Relaxed structures from a DFT study of CH2CH2OH adsorbed on Rh(111) precovered with 9.9 CO per nm²

They can include metastable forms and reference structures, such as a clean host or a free molecule. Learned potentials proposed many of the starting structures, and made any amorphous part.

A slab (C12H5O11Rh64), relaxed in rev-vdW-DF2 with the first 32 atoms held:
92
Lattice="10.7803 0 0 -5.3901 9.336 0 0 0 22.5" pbc="T T F"
Rh 0 1.556 6
Rh 2.695 1.556 6
Rh 5.39 1.556 6
Rh 8.085 1.556 6
Rh -1.347 3.89 6
Rh 1.347 3.89 6
Rh 4.043 3.89 6
Rh 6.738 3.89 6
Rh -2.695 6.224 6
Rh 0 6.224 6
Rh 2.695 6.224 6
Rh 5.39 6.224 6
Rh -4.043 8.558 6
Rh -1.348 8.558 6
Rh 1.348 8.558 6
Rh 4.043 8.558 6
Rh 1.347 0.778 8.2
Rh 4.043 0.778 8.2
Rh 6.738 0.778 8.2
Rh 9.433 0.778 8.2
Rh 0 3.112 8.2
Rh 2.695 3.112 8.2
Rh 5.39 3.112 8.2
Rh 8.085 3.112 8.2
Rh -1.347 5.446 8.2
Rh 1.347 5.446 8.2
Rh 4.043 5.446 8.2
Rh 6.738 5.446 8.2
Rh -2.695 7.78 8.2
Rh 0 7.78 8.2
Rh 2.695 7.78 8.2
Rh 5.39 7.78 8.2
Rh 2.679 0.003 10.378
Rh -1.347 2.341 10.367
Rh 1.352 2.339 10.377
Rh 4.03 2.331 10.37
Rh 6.742 2.332 10.372
Rh -2.692 4.668 10.352
Rh 0.001 4.681 10.383
Rh 2.687 4.678 10.361
Rh 5.386 4.668 10.37
Rh -1.348 7.007 10.354
Rh 1.34 7.001 10.368
Rh 4.031 6.995 10.391
Rh 6.732 6.996 10.385
Rh 0.005 9.334 10.354
Rh 2.685 9.335 10.39
Rh 5.377 9.328 10.389
Rh 0.019 1.55 12.518
Rh 5.381 1.565 12.639
Rh 4.042 3.865 12.61
Rh 6.737 3.884 12.619
Rh -2.706 6.212 12.622
Rh 2.682 6.214 12.65
Rh -4.043 8.58 12.575
Rh -1.377 8.597 12.569
Rh 2.652 1.521 12.66
Rh 8.13 1.547 12.665
Rh -1.329 3.875 12.68
Rh 1.343 3.873 12.676
Rh 5.39 6.246 12.652
Rh -0.024 6.264 12.685
Rh 1.346 8.575 12.669
Rh 4.058 8.559 12.686
C -1.462 7.116 13.977
C 5.729 0.252 14.118
C 5.354 3.089 14.076
C 2.79 4.58 14.057
C 8.027 4.639 14.057
C 1.348 6.971 14.072
C 0.02 3.71 14.181
C 8.243 1.757 14.501
C 5.455 6.126 14.501
C 3.927 8.503 14.527
C 2.576 1.408 14.776
O -4.008 8.612 14.775
H 3.522 0.951 15.089
H 0.44 1.071 15.055
H -3.208 8.131 15.107
H 2.542 2.43 15.167
O 2.83 4.613 15.236
O 8.013 4.676 15.236
O -1.583 7.257 15.161
O 5.64 0.21 15.289
C 1.417 0.627 15.31
O 5.364 3.103 15.253
O 1.355 6.95 15.251
O 0.025 3.625 15.352
O 8.295 1.874 15.643
O 5.494 6.031 15.644
O 3.84 8.466 15.673
H 1.464 0.547 16.413

A slab (C12H5O11Rh64), relaxed in rev-vdW-DF2 with the first 32 atoms held:
92
Lattice="10.7803 0 0 -5.3901 9.336 0 0 0 22.5" pbc="T T F"
Rh 0 1.556 6
Rh 2.695 1.556 6
Rh 5.39 1.556 6
Rh 8.085 1.556 6
Rh -1.347 3.89 6
Rh 1.347 3.89 6
Rh 4.043 3.89 6
Rh 6.738 3.89 6
Rh -2.695 6.224 6
Rh 0 6.224 6
Rh 2.695 6.224 6
Rh 5.39 6.224 6
Rh -4.043 8.558 6
Rh -1.348 8.558 6
Rh 1.348 8.558 6
Rh 4.043 8.558 6
Rh 1.347 0.778 8.2
Rh 4.043 0.778 8.2
Rh 6.738 0.778 8.2
Rh 9.433 0.778 8.2
Rh 0 3.112 8.2
Rh 2.695 3.112 8.2
Rh 5.39 3.112 8.2
Rh 8.085 3.112 8.2
Rh -1.347 5.446 8.2
Rh 1.347 5.446 8.2
Rh 4.043 5.446 8.2
Rh 6.738 5.446 8.2
Rh -2.695 7.78 8.2
Rh 0 7.78 8.2
Rh 2.695 7.78 8.2
Rh 5.39 7.78 8.2
Rh 8.081 0.004 10.36
Rh -1.35 2.348 10.367
Rh 1.339 2.335 10.38
Rh 4.036 2.341 10.372
Rh 6.733 2.349 10.362
Rh -2.695 4.67 10.384
Rh -0.009 4.666 10.355
Rh 2.69 4.673 10.372
Rh 5.399 4.662 10.372
Rh -1.351 6.996 10.362
Rh 1.351 7.006 10.385
Rh 4.044 6.988 10.375
Rh 6.742 6.988 10.379
Rh -2.707 9.333 10.375
Rh 0 9.334 10.367
Rh 5.39 9.333 10.36
Rh 3.994 8.529 12.511
Rh 5.379 1.518 12.601
Rh 8.082 1.529 12.626
Rh 3.993 3.914 12.608
Rh 0.021 6.246 12.572
Rh 1.389 8.534 12.59
Rh -1.339 8.561 12.625
Rh -0.043 1.512 12.71
Rh 2.669 1.542 12.716
Rh -1.328 3.904 12.677
Rh 1.331 3.903 12.658
Rh 6.72 3.868 12.72
Rh -2.674 6.229 12.683
Rh 5.365 6.232 12.674
Rh 2.648 6.268 12.666
Rh -4.092 8.547 12.682
C 6.672 2.182 14.041
C -1.249 7.097 14.036
C 4.24 0.638 14.099
C 1.341 0.733 14.136
C 2.761 3.245 14.099
C 5.193 4.7 14.08
C 8.082 4.67 14.103
C 9.353 1.286 14.162
C 0.017 3.935 14.186
C 6.119 7.341 14.191
C 2.401 6.362 14.773
O 1.459 8.556 14.766
H 1.427 5.922 15.016
H 6.841 0.112 15.187
O 6.669 2.084 15.224
H 3.194 5.729 15.185
O -1.127 7.027 15.207
H 3.49 8.195 15.183
O 4.237 0.649 15.272
O 1.341 0.752 15.31
O 9.324 1.198 15.332
O 2.764 3.238 15.273
O 5.191 4.663 15.256
O 8.067 4.684 15.278
O 0.024 3.966 15.355
O 6.133 7.325 15.361
C 2.503 7.734 15.351
H 2.322 7.706 16.443

A slab (C12H5O11Rh64), relaxed in rev-vdW-DF2 with the first 32 atoms held:
92
Lattice="10.7803 0 0 -5.3901 9.336 0 0 0 22.5" pbc="T T F"
Rh 0 1.556 6
Rh 2.695 1.556 6
Rh 5.39 1.556 6
Rh 8.085 1.556 6
Rh -1.347 3.89 6
Rh 1.347 3.89 6
Rh 4.043 3.89 6
Rh 6.738 3.89 6
Rh -2.695 6.224 6
Rh 0 6.224 6
Rh 2.695 6.224 6
Rh 5.39 6.224 6
Rh -4.043 8.558 6
Rh -1.348 8.558 6
Rh 1.348 8.558 6
Rh 4.043 8.558 6
Rh 1.347 0.778 8.2
Rh 4.043 0.778 8.2
Rh 6.738 0.778 8.2
Rh 9.433 0.778 8.2
Rh 0 3.112 8.2
Rh 2.695 3.112 8.2
Rh 5.39 3.112 8.2
Rh 8.085 3.112 8.2
Rh -1.347 5.446 8.2
Rh 1.347 5.446 8.2
Rh 4.043 5.446 8.2
Rh 6.738 5.446 8.2
Rh -2.695 7.78 8.2
Rh 0 7.78 8.2
Rh 2.695 7.78 8.2
Rh 5.39 7.78 8.2
Rh 6.724 7.011 10.349
Rh 8.078 0.011 10.397
Rh 10.773 0 10.382
Rh -1.341 2.331 10.381
Rh 1.349 2.343 10.373
Rh 4.031 2.338 10.352
Rh 6.752 2.326 10.405
Rh 0 4.673 10.364
Rh 2.694 4.677 10.376
Rh 5.4 4.66 10.368
Rh 8.083 4.667 10.373
Rh -1.349 7.011 10.378
Rh 1.341 7.006 10.356
Rh 4.033 7.004 10.369
Rh -2.69 9.332 10.363
Rh -0.009 9.334 10.383
Rh 0.059 1.542 12.63
Rh 2.685 1.568 12.559
Rh 8.156 1.58 12.647
Rh -1.335 3.91 12.572
Rh 1.331 3.873 12.645
Rh 4.049 3.904 12.629
Rh -2.7 6.221 12.638
Rh -0.013 6.222 12.63
Rh 2.686 6.232 12.642
Rh 5.373 6.21 12.619
Rh -4.055 8.553 12.566
Rh 4.05 8.586 12.642
Rh 5.399 1.564 12.656
Rh 6.771 3.872 12.67
Rh -1.397 8.578 12.672
Rh 1.339 8.57 12.664
C 3.994 2.357 14.013
C -1.392 5.448 14.046
C 6.685 6.985 14.012
C 6.309 0.561 14.117
C 4.067 5.426 14.081
C 1.243 7.015 14.072
C 6.717 3.872 14.518
C 1.406 4.064 14.477
C 3.857 8.415 14.468
C -1.616 8.595 14.51
C 0.32 1.344 14.734
O 8.684 1.844 14.848
H 0.399 0.27 14.936
H 1.281 1.775 15.04
O 3.872 2.302 15.191
O -1.392 5.354 15.226
O 6.655 7.087 15.192
O 6.393 0.621 15.299
O 4.071 5.43 15.26
O 1.227 7.001 15.252
H 8.018 1.449 15.451
C -0.807 1.99 15.508
O 1.476 4.186 15.618
O 3.751 8.314 15.61
H -0.65 3.064 15.658
O 6.658 3.88 15.665
O -1.728 8.608 15.653
H 9.888 1.516 16.501

A slab (C12H5O11Rh64), relaxed in rev-vdW-DF2 with the first 32 atoms held:
92
Lattice="10.7803 0 0 -5.3901 9.336 0 0 0 22.5" pbc="T T F"
Rh 0 1.556 6
Rh 2.695 1.556 6
Rh 5.39 1.556 6
Rh 8.085 1.556 6
Rh -1.347 3.89 6
Rh 1.347 3.89 6
Rh 4.043 3.89 6
Rh 6.738 3.89 6
Rh -2.695 6.224 6
Rh 0 6.224 6
Rh 2.695 6.224 6
Rh 5.39 6.224 6
Rh -4.043 8.558 6
Rh -1.348 8.558 6
Rh 1.348 8.558 6
Rh 4.043 8.558 6
Rh 1.347 0.778 8.2
Rh 4.043 0.778 8.2
Rh 6.738 0.778 8.2
Rh 9.433 0.778 8.2
Rh 0 3.112 8.2
Rh 2.695 3.112 8.2
Rh 5.39 3.112 8.2
Rh 8.085 3.112 8.2
Rh -1.347 5.446 8.2
Rh 1.347 5.446 8.2
Rh 4.043 5.446 8.2
Rh 6.738 5.446 8.2
Rh -2.695 7.78 8.2
Rh 0 7.78 8.2
Rh 2.695 7.78 8.2
Rh 5.39 7.78 8.2
Rh 8.081 0.004 10.36
Rh -1.35 2.348 10.367
Rh 1.339 2.335 10.38
Rh 4.036 2.341 10.372
Rh 6.732 2.349 10.362
Rh -2.694 4.67 10.384
Rh -0.009 4.665 10.355
Rh 2.69 4.673 10.372
Rh 5.399 4.662 10.372
Rh -1.351 6.996 10.362
Rh 1.351 7.006 10.385
Rh 4.043 6.988 10.375
Rh 6.742 6.988 10.379
Rh -2.707 9.333 10.375
Rh 0 9.334 10.367
Rh 5.39 9.333 10.36
Rh 3.994 8.529 12.51
Rh 5.379 1.518 12.601
Rh 8.082 1.529 12.626
Rh 3.993 3.914 12.608
Rh 0.021 6.246 12.572
Rh 1.389 8.534 12.59
Rh -1.339 8.561 12.624
Rh -0.043 1.512 12.711
Rh 2.669 1.542 12.716
Rh -1.328 3.904 12.678
Rh 1.331 3.903 12.658
Rh 6.72 3.868 12.72
Rh -2.674 6.229 12.683
Rh 5.365 6.232 12.674
Rh 2.648 6.268 12.666
Rh -4.093 8.546 12.684
C 6.671 2.183 14.041
C -1.248 7.097 14.036
C 4.239 0.638 14.099
C 1.34 0.733 14.136
C 2.761 3.244 14.099
C 5.192 4.701 14.08
C 8.081 4.671 14.103
C 9.354 1.293 14.164
C 0.018 3.942 14.186
C 6.115 7.342 14.192
C 2.404 6.365 14.774
O 1.462 8.558 14.766
H 1.428 5.929 15.018
H 6.843 0.114 15.187
O 6.668 2.085 15.225
H 3.194 5.729 15.187
O -1.126 7.028 15.207
H 3.497 8.198 15.168
O 4.238 0.648 15.272
O 1.34 0.753 15.31
O 9.324 1.205 15.333
O 2.764 3.237 15.273
O 5.19 4.664 15.256
O 8.066 4.684 15.277
C 2.511 7.738 15.346
O 0.026 3.975 15.355
O 6.127 7.327 15.362
H 2.34 7.715 16.44

A slab (C12H5O11Rh64), relaxed in rev-vdW-DF2 with the first 32 atoms held:
92
Lattice="10.7803 0 0 -5.3901 9.336 0 0 0 22.5" pbc="T T F"
Rh 0 1.556 6
Rh 2.695 1.556 6
Rh 5.39 1.556 6
Rh 8.085 1.556 6
Rh -1.347 3.89 6
Rh 1.347 3.89 6
Rh 4.043 3.89 6
Rh 6.738 3.89 6
Rh -2.695 6.224 6
Rh 0 6.224 6
Rh 2.695 6.224 6
Rh 5.39 6.224 6
Rh -4.043 8.558 6
Rh -1.348 8.558 6
Rh 1.348 8.558 6
Rh 4.043 8.558 6
Rh 1.347 0.778 8.2
Rh 4.043 0.778 8.2
Rh 6.738 0.778 8.2
Rh 9.433 0.778 8.2
Rh 0 3.112 8.2
Rh 2.695 3.112 8.2
Rh 5.39 3.112 8.2
Rh 8.085 3.112 8.2
Rh -1.347 5.446 8.2
Rh 1.347 5.446 8.2
Rh 4.043 5.446 8.2
Rh 6.738 5.446 8.2
Rh -2.695 7.78 8.2
Rh 0 7.78 8.2
Rh 2.695 7.78 8.2
Rh 5.39 7.78 8.2
Rh 2.688 0.003 10.37
Rh 5.383 0.011 10.36
Rh 8.09 0.004 10.376
Rh 10.77 0.002 10.364
Rh 1.355 2.326 10.37
Rh 4.036 2.343 10.376
Rh 6.747 2.329 10.364
Rh 9.428 2.332 10.377
Rh 0.002 4.669 10.377
Rh 2.695 4.67 10.38
Rh 5.375 4.663 10.391
Rh 8.068 4.672 10.358
Rh -1.343 6.994 10.367
Rh 1.342 6.991 10.37
Rh 4.053 6.998 10.371
Rh 6.728 7 10.378
Rh 2.713 1.568 12.534
Rh 5.381 1.548 12.583
Rh 0.016 1.565 12.64
Rh -1.347 3.885 12.635
Rh 6.721 3.879 12.574
Rh -2.699 6.227 12.629
Rh 2.699 6.225 12.596
Rh 5.384 6.186 12.64
Rh -1.367 8.545 12.642
Rh 1.363 8.536 12.61
Rh 4.043 8.548 12.639
Rh 8.061 1.568 12.662
Rh 1.344 3.876 12.652
Rh -0.008 6.218 12.657
Rh -4.04 8.563 12.663
Rh 4.045 3.814 12.882
C 8.041 4.677 14.016
C 0.01 9.254 13.986
C 0.045 0.059 14.082
C -0.018 3.108 14.089
C 2.528 4.839 14.083
C -2.723 7.913 14.113
C 2.701 7.904 14.088
H 2.814 1.472 14.416
C 7.998 1.627 14.51
C -0.113 6.25 14.51
C 5.359 6.209 14.492
C 4.381 2.983 14.836
H 5.311 2.397 14.882
O 7.952 4.636 15.195
O 0.064 9.316 15.177
O 0.018 0.06 15.26
C 3.198 2.164 15.318
O -0.034 3.119 15.268
O 2.425 4.979 15.255
O -2.713 7.864 15.288
O 2.69 7.869 15.262
H 2.313 2.763 15.549
H 4.523 3.868 15.47
O 5.344 6.234 15.64
O 7.957 1.657 15.657
O -0.187 6.276 15.653
H 4.248 0.832 16.276
O 3.426 1.353 16.409
